Relaxed structures from a DFT study of these cases:
- an N dangling bond (backed by two Si) with added H near the interface of SiO2 on Si3N4
- an N dangling bond (backed by two Si) near the interface of SiO2 on Si3N4

They can include metastable forms and reference structures, such as a clean host or a free molecule. Learned potentials proposed many of the starting structures, and made any amorphous part.

A periodic cell (H10N81O75Si97, charge -1), relaxed in HSE06:
263
Lattice="11.3 0 0 0 11.3 0 0.0291 0.0511 25.4063" pbc="T T T"
Si 1.036 7.945 -0.002
O 6.305 10.156 0.14
Si 6.833 8.625 0.282
Si 3.212 9.731 0.318
O 10.467 10.58 0.327
O 9.029 5.882 0.366
N 1.795 6.484 0.365
N 10.708 7.865 0.443
Si 9.633 2.26 0.705
O 4.981 5.914 0.779
N 4.188 8.386 0.819
O 11.082 2.958 0.945
N 1.663 9.281 0.879
Si 1.151 2.031 1.066
Si 6.119 4.809 1.089
N 3.765 11.159 1.079
N 8.297 3.102 1.288
Si 3.475 3.836 1.332
Si 5.498 10.909 1.286
Si 10.015 6.609 1.43
N 6.261 1.044 1.613
O 2.562 2.533 1.668
N 5.088 3.516 1.717
N 9.26 0.882 1.831
N 6.586 7.967 1.854
Si 10.611 11.131 1.884
N 11.221 5.514 2.013
Si 1.552 6.153 1.998
Si 7.765 1.604 2.07
N 0.667 0.887 2.211
N 2.705 4.948 2.34
N 7.112 5.287 2.425
Si 4.965 8.397 2.469
Si 1.3 9.202 2.58
Si 5.514 2.162 2.719
Si 8.035 3.901 2.801
N 5.197 10.078 2.792
N 9.139 7.1 2.903
H 10.269 9.059 2.946
N 10.974 9.782 2.857
Si 3.754 11.028 2.878
Si 7.373 6.934 2.96
N 1.434 7.561 3.078
N 7.074 2.552 3.408
Si 10.99 4.624 3.463
N 2.369 10.209 3.504
N 4.301 1.277 3.629
N 0.875 3.413 3.737
N 9.496 3.842 3.729
N 4.309 7.566 3.74
Si 0.707 1.691 3.828
Si 2.381 4.232 3.851
H 9.726 1.857 4.088
N 10.464 1.273 4.448
Si 9.649 6.706 4.539
N 11.16 6.001 4.647
N 6.831 7.345 4.589
Si 1.367 6.925 4.708
N 2.365 5.628 4.751
N 1.957 1.142 4.91
N 3.444 3.521 4.993
Si 3.524 1.862 5.101
N 8.447 5.529 5.132
Si 5.199 7.249 5.079
Si 1.897 10.716 5.094
H 7.416 2.451 5.197
Si 9.04 3.997 5.446
N 0.328 10.407 5.673
Si 10.283 0.297 5.776
Si 3.317 4.996 5.946
Si 7.768 6.818 5.921
N 9.251 7.761 5.855
N 8.066 2.691 5.955
N 4.861 5.683 6.024
N 1.864 7.691 6.212
N 3.071 10.137 6.237
H 10.88 4.95 6.331
N 8.922 10.67 6.275
H 5.558 10.666 6.425
N 10.205 4.254 6.63
N 5.078 8.273 6.562
N 4.177 1.524 6.684
Si 3.372 8.508 6.771
Si 9.284 9.067 6.891
Si 4.28 11.12 6.963
N 10.729 0.841 7.318
N 2.292 5.166 7.38
Si 5.78 5.277 7.417
N 7.009 6.54 7.412
Si 0.354 10.627 7.375
Si 7.467 2.486 7.543
N 6.063 3.54 7.646
Si 1.842 6.789 7.731
N 7.693 9.155 7.747
Si 7.979 10.884 7.742
Si 6.322 8.124 7.834
N 6.798 0.864 7.918
N 10.757 9.277 7.952
N 1.629 0.197 8.142
Si 4.68 2.542 8.077
Si 10.265 3.781 8.229
N 0.596 3.144 8.283
N 3.171 7.693 8.322
Si 0.534 1.483 8.406
N 8.929 2.712 8.501
Si 1.966 4.06 8.624
N 4.215 10.842 8.698
N 3.27 3.079 8.879
N 4.906 5.534 8.853
N 0.599 6.949 8.945
Si 5.663 0.367 9.228
N 8.877 11.159 9.183
Si 0.247 8.598 9.292
Si 4.301 7.012 9.426
Si 2.598 10.962 9.425
N 5.624 8.139 9.463
Si 9.41 1.455 9.57
N 10.234 4.849 9.573
H 5.304 4.993 9.61
N 5.098 1.854 9.707
N 1.696 9.545 9.866
N 11.088 1.256 9.967
H 9.35 4.909 10.054
N 1.71 4.819 10.165
Si 0.255 5.735 10.19
N 6.465 10.649 10.299
Si 3.568 2.29 10.406
N 2.411 0.987 10.667
Si 8.051 11.179 10.667
Si 5.873 9.132 10.829
N 10.909 8.678 10.888
N 8.444 1.574 10.972
N 3.865 6.49 11.027
H 8.805 7.035 11.035
Si 2.931 5.019 11.34
Si 0.658 0.852 11.359
Si 1.176 9.208 11.458
N 3.67 3.47 11.708
N 11.175 6.247 11.833
Si 9.982 7.533 11.76
O 7.051 8.741 11.919
N 4.48 9.166 11.909
N 8.708 10.756 12.225
Si 3.768 7.633 12.305
N 0.95 10.671 12.272
N 2.043 8.016 12.4
Si 9.086 1.167 12.478
N 10.79 1.586 12.59
O 2.241 5.417 12.774
O 5.606 4.734 12.936
Si 1.159 6.613 12.924
Si 7.441 9.937 12.989
N 6.092 11.06 13.03
Si 4.525 3.53 13.245
N 9.615 8.159 13.314
Si 4.619 10.234 13.303
H 10.175 8.983 13.504
O 3.272 11.113 13.514
O 5.411 2.24 13.593
O 8.043 1.638 13.66
N 4.661 7.05 13.748
Si 1.709 10.742 13.786
Si 6.514 1.143 13.945
Si 6.011 5.961 13.908
O 7.459 6.749 13.89
Si 0.117 1.875 14.126
O 1.171 3.088 14.205
O 0.844 6.883 14.507
Si 8.415 7.941 14.51
O 0.944 0.571 14.615
O 3.594 3.726 14.608
N 7.575 9.442 14.64
O 1.516 9.43 14.678
N 4.857 9.544 14.89
O 10.251 2.135 15.193
Si 4.524 7.917 15.235
O 6.202 5.162 15.318
Si 2.241 3.292 15.417
Si 1.536 8.022 15.449
O 6.402 0.531 15.46
Si 6.292 10.192 15.618
O 3.056 7.632 15.822
O 9.112 7.762 15.956
O 2.417 1.882 16.253
O 5.634 7.396 16.326
O 1.535 4.374 16.453
Si 6.335 5.969 16.706
Si 10.244 1.985 16.792
O 10.506 5.802 16.831
O 0.831 8.241 16.878
O 8.755 1.553 17.169
Si 9.3 6.795 17.233
O 6.158 9.968 17.232
O 0.089 0.967 17.277
O 7.826 6.099 17.328
Si 1.694 0.898 17.378
Si 0.214 4.67 17.392
O 10.582 3.371 17.505
O 1.965 10.576 17.491
O 5.48 5.122 17.74
Si 1.219 9.248 18.101
O 4.691 2.797 18.394
Si 7.98 1.786 18.555
O 7.283 3.248 18.605
Si 5.842 10.77 18.611
O 6.842 0.699 18.7
O 2.273 1.57 18.735
Si 5.81 3.915 18.746
O 9.655 7.513 18.654
O 11.092 9.687 18.737
O 4.39 0.167 18.758
O 0.59 5.083 18.891
Si 3.835 1.643 19.142
O 2.099 8.399 19.191
Si 9.974 8.841 19.552
O 9.054 1.486 19.712
O 8.556 9.571 19.779
O 6.037 9.835 19.924
O 5.748 4.642 20.176
O 3.836 6.572 20.223
Si 0.737 4.965 20.494
Si 2.5 7.474 20.485
O 3.92 2.104 20.684
O 1.848 3.814 20.715
O 1.306 6.438 20.908
Si 7.364 9.836 20.863
Si 4.843 5.622 21.093
O 10.593 8.736 21.057
Si 8.965 0.982 21.249
O 10.65 4.539 21.271
Si 3.132 3.244 21.517
O 7.654 11.326 21.488
O 10.222 0.043 21.618
O 2.853 8.459 21.726
O 8.965 2.402 22.027
O 4.001 4.538 21.957
O 5.797 6.538 21.986
O 7.255 8.71 22.014
Si 10.817 9.939 22.159
O 1.092 10.251 22.378
Si 10.037 3.555 22.455
O 2.65 2.471 22.82
Si 6.801 7.409 22.904
O 11.286 2.698 22.989
Si 2.167 9.201 22.983
O 8.086 6.497 23.293
O 10.098 9.445 23.509
Si 1.4 2.958 23.692
O 9.311 4.337 23.668
O 1.444 4.635 23.748
O 1.255 8.142 23.805
O 3.662 6.551 24.015
O 3.199 9.832 24.064
Si 8.329 5.368 24.448
N 6.093 7.791 24.405
Si 2.529 5.516 24.601
H 9.547 1.831 24.736
O 1.483 1.895 24.907
O 6.92 4.773 25.023
Si 9.928 9.252 25.108
O 3.329 4.233 25.187
Si 4.684 7.181 25.157
O 8.415 8.859 25.378

A periodic cell (H10N81O75Si97, charge +3), relaxed in HSE06:
263
Lattice="11.3 0 0 0 11.3 0 0.0291 0.0511 25.4063" pbc="T T T"
Si 6.907 8.694 0.009
O 6.275 10.19 0.009
Si 3.197 9.76 0.233
O 8.989 5.922 0.35
N 1.81 6.481 0.346
O 10.556 10.6 0.313
N 10.73 7.897 0.393
Si 9.681 2.221 0.643
O 5.045 5.959 0.724
N 4.203 8.377 0.689
N 1.704 9.259 0.878
O 11.093 2.956 0.97
Si 6.103 4.755 0.955
N 3.772 11.164 1.044
Si 1.165 2.03 1.061
N 8.337 3.06 1.227
Si 5.5 10.962 1.159
Si 3.468 3.835 1.327
Si 10.053 6.634 1.332
N 6.279 1.05 1.57
N 6.71 8.002 1.607
O 2.55 2.556 1.719
N 5.09 3.51 1.687
N 9.29 0.852 1.824
Si 10.659 11.118 1.866
Si 7.798 1.572 2.019
N 11.217 5.564 2.027
Si 1.573 6.164 1.975
Si 5.143 8.49 2.102
N 0.687 0.894 2.23
N 7.115 5.238 2.299
N 2.738 4.975 2.355
Si 7.414 6.866 2.619
Si 1.343 9.192 2.569
Si 5.534 2.158 2.683
Si 8.045 3.862 2.692
N 5.236 10.058 2.696
Si 3.777 11.027 2.835
N 9.101 7.146 2.86
H 10.314 9.041 2.867
N 11.017 9.768 2.855
N 1.522 7.551 3.109
N 7.103 2.544 3.364
Si 10.97 4.673 3.474
N 2.434 10.177 3.502
N 4.338 1.256 3.611
N 9.436 3.953 3.741
N 5.025 7.64 3.726
Si 0.7 1.703 3.831
N 0.842 3.455 3.776
Si 2.373 4.245 3.848
H 9.674 1.639 3.948
N 6.12 7.183 4.084
N 10.457 1.291 4.473
Si 9.522 6.784 4.493
N 11.062 6.048 4.677
Si 1.342 6.928 4.745
N 2.394 5.655 4.769
N 1.966 1.133 4.892
N 3.427 3.513 4.99
Si 3.534 1.843 5.082
N 8.18 5.692 5.067
Si 1.927 10.699 5.09
H 7.411 2.384 5.202
Si 8.804 4.089 5.348
N 0.364 10.389 5.686
Si 10.299 0.256 5.766
Si 5.769 6.858 5.868
N 7.988 2.758 5.969
Si 3.261 4.938 5.992
N 9.304 7.665 6.03
N 4.881 5.483 6.233
N 1.901 7.684 6.235
N 3.129 10.095 6.22
N 8.932 10.615 6.292
H 5.584 10.629 6.45
H 10.503 5.245 6.457
Si 8.499 6.281 6.622
N 4.186 1.496 6.662
N 5.214 8.228 6.673
Si 3.412 8.485 6.796
N 9.643 4.831 6.875
Si 9.351 9.076 6.982
Si 4.304 11.101 6.978
N 10.716 0.843 7.29
N 6.95 6.477 7.343
N 2.296 5.165 7.408
Si 0.387 10.662 7.395
Si 7.446 2.418 7.588
Si 5.74 5.063 7.667
N 6.038 3.414 7.757
Si 1.863 6.792 7.772
Si 8.036 10.876 7.822
N 6.814 0.813 7.932
N 7.801 9.12 7.88
Si 6.406 8.19 8.018
N 10.802 9.3 7.973
N 1.629 0.28 8.145
Si 4.581 2.455 8.113
N 0.432 3.277 8.103
N 3.247 7.647 8.321
Si 0.485 1.567 8.362
Si 10.127 3.9 8.35
N 8.903 2.727 8.505
Si 1.879 4.066 8.636
N 4.21 10.815 8.696
N 3.155 3.021 8.863
N 0.59 6.947 8.937
N 4.965 5.488 9.059
N 8.926 11.192 9.235
Si 5.648 0.34 9.266
Si 0.269 8.614 9.328
Si 2.576 10.994 9.446
Si 4.319 7.008 9.524
Si 9.419 1.495 9.632
N 5.668 8.114 9.557
N 5.026 1.817 9.712
N 10.131 4.952 9.678
H 5.265 4.962 9.872
N 1.706 9.553 9.857
N 11.115 1.396 9.954
N 1.657 4.801 10.176
Si 0.236 5.776 10.25
N 6.492 10.636 10.297
H 9.459 4.723 10.4
Si 3.517 2.291 10.451
N 2.391 0.988 10.689
Si 8.062 11.205 10.722
N 10.914 8.694 10.893
Si 5.89 9.154 10.935
N 8.438 1.613 11
N 3.805 6.508 11.068
H 8.794 7.085 11.054
Si 0.639 0.891 11.388
Si 2.886 5.02 11.38
Si 1.178 9.231 11.481
N 3.654 3.489 11.704
Si 9.961 7.577 11.797
N 11.158 6.284 11.861
N 4.474 9.18 11.935
O 7.089 8.771 11.965
N 0.938 10.699 12.264
N 8.717 10.798 12.261
Si 3.75 7.655 12.362
N 2.026 8.032 12.41
Si 9.083 1.211 12.529
N 10.788 1.631 12.587
O 2.192 5.419 12.791
O 5.582 4.767 12.918
Si 1.139 6.638 12.968
N 6.099 11.078 13.032
Si 7.464 9.968 13.053
Si 4.526 3.555 13.272
N 9.602 8.2 13.337
Si 4.62 10.261 13.346
O 3.26 11.127 13.505
O 5.404 2.253 13.565
H 10.216 8.965 13.595
O 8.029 1.676 13.683
N 4.643 7.066 13.764
Si 1.7 10.76 13.801
Si 6.005 5.979 13.918
O 7.441 6.784 13.873
Si 6.501 1.166 13.97
Si 0.122 1.912 14.141
O 1.199 3.098 14.188
O 0.826 6.905 14.532
Si 8.401 7.949 14.54
O 0.918 0.584 14.604
O 3.596 3.751 14.612
O 1.501 9.436 14.665
N 7.581 9.465 14.684
N 4.861 9.559 14.908
O 10.247 2.177 15.186
O 6.209 5.167 15.307
Si 4.52 7.933 15.263
Si 2.245 3.296 15.431
O 6.38 0.546 15.472
Si 1.528 8.044 15.475
Si 6.29 10.208 15.659
O 3.048 7.654 15.831
O 9.113 7.742 15.96
O 2.425 1.875 16.235
O 5.644 7.402 16.321
O 1.524 4.365 16.455
Si 6.331 5.965 16.709
Si 10.238 1.977 16.79
O 10.498 5.781 16.835
O 0.818 8.252 16.89
O 8.755 1.51 17.145
O 0.091 0.953 17.237
Si 9.295 6.772 17.239
O 7.815 6.093 17.339
O 6.153 9.969 17.255
Si 1.694 0.897 17.365
Si 0.204 4.651 17.401
O 10.576 3.35 17.529
O 1.985 10.578 17.468
O 5.444 5.12 17.715
Si 1.233 9.268 18.097
O 4.668 2.771 18.347
Si 7.965 1.788 18.515
O 7.267 3.247 18.505
O 9.664 7.512 18.644
Si 5.828 10.776 18.63
O 6.832 0.703 18.72
O 2.255 1.57 18.728
Si 5.791 3.885 18.682
O 11.108 9.718 18.721
O 4.37 0.15 18.767
O 0.599 5.072 18.895
Si 3.82 1.632 19.122
O 2.107 8.409 19.188
Si 9.981 8.857 19.499
O 9.035 1.546 19.694
O 8.574 9.611 19.712
O 6.04 9.841 19.941
O 5.741 4.575 20.135
O 3.849 6.543 20.163
Si 2.525 7.453 20.442
Si 0.753 4.963 20.49
O 3.925 2.098 20.665
O 1.837 3.795 20.752
Si 7.403 9.853 20.81
O 1.335 6.431 20.911
Si 4.848 5.579 21.016
O 10.594 8.755 21.014
Si 8.982 1.004 21.209
O 10.672 4.545 21.296
O 10.279 0.098 21.545
Si 3.152 3.233 21.5
O 7.706 11.313 21.492
O 2.921 8.417 21.705
O 4.008 4.54 21.942
O 5.829 6.496 21.9
O 7.342 8.686 21.943
O 8.976 2.4 22.043
Si 10.877 9.991 22.04
O 1.16 10.261 22.269
Si 10.07 3.533 22.437
Si 6.852 7.374 22.748
O 2.702 2.469 22.835
Si 2.206 9.211 22.892
O 11.3 2.653 22.995
O 8.115 6.468 23.241
O 10.225 9.518 23.444
Si 1.421 2.921 23.66
O 9.385 4.308 23.709
O 1.437 4.6 23.777
O 1.309 8.171 23.779
O 3.663 6.524 23.959
O 3.206 9.873 24.012
N 6.118 7.801 24.256
Si 8.361 5.346 24.378
Si 2.532 5.496 24.562
H 9.62 1.757 24.692
O 1.516 1.889 24.921
O 6.945 4.725 24.946
Si 4.732 7.159 25.009
Si 10.014 9.316 25.003
O 3.368 4.258 25.198
O 8.473 8.984 25.201
Si 1.099 7.998 25.354

A periodic cell (H11N81O75Si97), relaxed in r2SCAN:
264
Lattice="11.3 0 0 0 11.3 0 0.0291 0.0511 25.4063" pbc="T T T"
O 6.229 10.215 0.037
Si 6.811 8.698 0.096
O 9.01 5.868 0.319
Si 3.166 9.744 0.302
O 10.448 10.6 0.328
N 1.744 6.487 0.358
N 10.665 7.883 0.392
Si 9.6 2.263 0.687
O 4.96 5.934 0.724
N 4.133 8.375 0.794
O 11.047 2.963 0.925
N 1.627 9.283 0.879
Si 6.077 4.801 1.02
Si 1.113 2.035 1.064
N 3.728 11.173 1.066
Si 5.467 10.949 1.228
N 8.271 3.111 1.283
Si 3.425 3.853 1.348
Si 10.001 6.605 1.374
N 6.235 1.066 1.598
N 6.588 8.017 1.65
O 2.5 2.564 1.71
N 5.045 3.525 1.695
N 9.229 0.886 1.845
Si 10.584 11.134 1.889
N 11.181 5.517 2.023
Si 1.498 6.154 1.992
Si 7.739 1.615 2.071
N 0.63 0.906 2.229
N 7.064 5.309 2.346
Si 5.037 8.435 2.329
N 2.686 4.984 2.372
Si 1.271 9.196 2.584
Si 5.48 2.181 2.707
Si 7.364 6.993 2.741
N 5.193 10.079 2.745
Si 7.974 3.927 2.772
N 9.095 7.109 2.79
H 10.249 9.041 2.913
N 10.945 9.78 2.865
Si 3.737 11.033 2.86
N 1.43 7.554 3.105
N 7.034 2.574 3.412
Si 10.889 4.736 3.534
N 2.37 10.195 3.496
N 4.279 1.28 3.615
H 3.765 6.912 3.629
N 4.6 7.482 3.716
Si 0.666 1.726 3.845
N 0.782 3.474 3.807
N 9.415 3.885 3.756
Si 2.303 4.265 3.88
H 9.659 1.732 4.045
N 7.158 7.488 4.366
N 10.436 1.26 4.475
Si 9.071 6.855 4.549
N 10.9 6.094 4.689
N 2.299 5.685 4.775
Si 1.175 6.924 4.762
N 1.939 1.157 4.91
N 3.424 3.562 4.977
Si 3.509 1.89 5.086
Si 5.624 7.222 5.108
Si 1.92 10.712 5.094
H 7.498 2.299 5.228
N 8.165 5.463 5.264
Si 8.905 3.98 5.422
N 0.362 10.383 5.691
Si 10.282 0.234 5.776
Si 3.368 5.06 5.917
N 8.129 2.587 5.994
N 4.983 5.678 5.998
N 9.327 7.547 6.203
N 1.863 7.719 6.213
N 3.158 10.109 6.185
N 8.945 10.565 6.303
H 10.572 5.231 6.439
H 5.616 10.668 6.417
N 4.194 1.521 6.649
N 5.261 8.216 6.558
Si 3.476 8.471 6.724
Si 8.515 6.155 6.772
N 9.778 4.747 6.925
Si 4.331 11.117 6.938
Si 9.314 9.004 7.023
N 10.721 0.834 7.3
N 2.355 5.198 7.372
Si 0.38 10.637 7.394
Si 5.811 5.221 7.457
Si 7.47 2.437 7.578
N 6.073 3.494 7.644
N 7.133 6.383 7.697
Si 1.878 6.819 7.726
Si 8.025 10.849 7.8
N 6.835 0.827 7.938
Si 6.451 8.052 7.907
N 7.777 9.122 7.914
N 10.802 9.297 8.008
N 1.641 0.246 8.141
Si 4.65 2.527 8.06
N 0.507 3.245 8.126
Si 0.519 1.544 8.349
N 3.241 7.702 8.284
Si 10.196 3.869 8.37
N 8.929 2.733 8.541
Si 1.951 4.082 8.583
N 4.238 10.842 8.676
N 3.207 3.026 8.841
N 4.862 5.491 8.849
N 0.63 6.938 8.954
Si 5.674 0.361 9.241
N 8.929 11.185 9.224
Si 0.296 8.601 9.325
Si 4.329 7.003 9.429
Si 2.62 10.977 9.417
N 5.662 8.11 9.49
Si 9.435 1.481 9.62
H 5.299 4.987 9.617
N 5.095 1.86 9.685
N 10.205 4.896 9.723
N 1.741 9.548 9.872
N 11.137 1.367 9.955
N 1.715 4.788 10.159
Si 0.292 5.753 10.243
N 6.488 10.654 10.311
Si 3.569 2.293 10.403
H 9.503 4.701 10.424
N 2.442 0.981 10.679
Si 8.072 11.192 10.698
Si 5.9 9.13 10.847
N 10.95 8.684 10.91
N 8.462 1.597 11.01
N 3.861 6.501 11.02
H 8.833 7.06 11.076
Si 2.947 5.017 11.337
Si 0.687 0.882 11.363
Si 1.216 9.225 11.478
N 3.697 3.476 11.693
Si 10.012 7.554 11.796
N 11.209 6.263 11.872
O 7.076 8.748 11.94
N 4.496 9.182 11.908
N 8.732 10.763 12.248
Si 3.793 7.644 12.311
N 0.968 10.692 12.275
N 2.071 8.026 12.42
Si 9.11 1.174 12.517
N 10.811 1.609 12.592
O 2.265 5.412 12.774
O 5.637 4.75 12.908
Si 1.196 6.619 12.956
Si 7.46 9.947 13.014
N 6.112 11.075 13.039
Si 4.561 3.546 13.239
N 9.654 8.175 13.349
Si 4.631 10.255 13.31
O 3.281 11.138 13.525
O 5.446 2.256 13.585
H 10.236 8.978 13.569
O 8.074 1.635 13.706
N 4.684 7.054 13.744
Si 1.718 10.757 13.805
Si 6.042 5.968 13.9
O 7.489 6.763 13.888
Si 6.532 1.152 13.971
Si 0.15 1.905 14.127
O 1.252 3.077 14.156
O 0.875 6.875 14.533
Si 8.438 7.952 14.533
O 0.924 0.571 14.63
O 3.641 3.752 14.608
O 1.532 9.433 14.685
N 7.591 9.452 14.661
N 4.867 9.551 14.89
O 10.302 2.239 15.193
Si 4.546 7.921 15.236
O 6.23 5.155 15.303
Si 2.284 3.291 15.405
O 6.398 0.538 15.483
Si 1.56 8.026 15.468
Si 6.298 10.194 15.636
O 3.082 7.635 15.838
O 9.129 7.771 15.979
O 2.45 1.871 16.23
O 5.671 7.399 16.312
O 1.546 4.356 16.436
Si 6.355 5.962 16.698
Si 10.26 2.008 16.788
O 10.517 5.776 16.803
O 0.837 8.229 16.887
O 8.758 1.568 17.112
O 0.093 0.957 17.237
Si 9.322 6.773 17.233
O 6.154 9.95 17.241
O 7.845 6.08 17.33
Si 1.7 0.895 17.352
Si 0.236 4.664 17.391
O 1.979 10.573 17.468
O 10.612 3.36 17.568
O 5.47 5.129 17.72
Si 1.224 9.258 18.096
O 4.673 2.786 18.35
Si 7.976 1.79 18.501
O 7.274 3.251 18.549
Si 5.831 10.774 18.606
O 4.374 0.163 18.748
O 6.837 0.704 18.669
O 2.253 1.575 18.719
Si 5.795 3.902 18.706
O 9.696 7.485 18.654
O 11.091 9.709 18.71
O 0.626 5.126 18.876
Si 3.819 1.643 19.122
O 2.09 8.413 19.203
Si 9.986 8.839 19.521
O 9.062 1.492 19.652
O 8.56 9.565 19.723
O 6.032 9.845 19.922
O 5.722 4.597 20.154
O 3.812 6.539 20.172
Si 0.74 4.974 20.482
Si 2.5 7.463 20.475
O 3.916 2.106 20.666
O 1.836 3.805 20.705
Si 7.383 9.837 20.821
O 1.303 6.442 20.933
Si 4.819 5.595 21.048
O 10.606 8.743 21.029
Si 8.986 0.987 21.188
O 10.649 4.538 21.25
O 10.271 0.073 21.538
Si 3.122 3.238 21.505
O 7.69 11.318 21.455
O 2.897 8.43 21.725
O 5.782 6.531 21.915
O 8.958 2.401 21.979
O 3.983 4.538 21.955
O 7.286 8.7 21.967
Si 10.859 9.973 22.091
O 1.141 10.258 22.308
Si 10.031 3.543 22.42
O 2.641 2.466 22.816
Si 6.78 7.404 22.823
Si 2.183 9.198 22.949
O 11.265 2.67 22.977
O 8.053 6.494 23.262
O 10.159 9.515 23.464
O 9.297 4.321 23.638
Si 1.379 2.941 23.677
O 1.401 4.625 23.734
O 1.252 8.158 23.784
O 3.606 6.55 23.983
O 3.19 9.841 24.055
N 6.023 7.833 24.293
Si 8.307 5.353 24.398
Si 2.475 5.517 24.584
H 9.496 1.817 24.727
O 1.477 1.89 24.912
O 6.888 4.755 24.966
Si 9.925 9.292 25.043
Si 4.65 7.191 25.089
O 3.276 4.248 25.204
O 8.382 8.937 25.189
Si 1.03 8.006 25.377
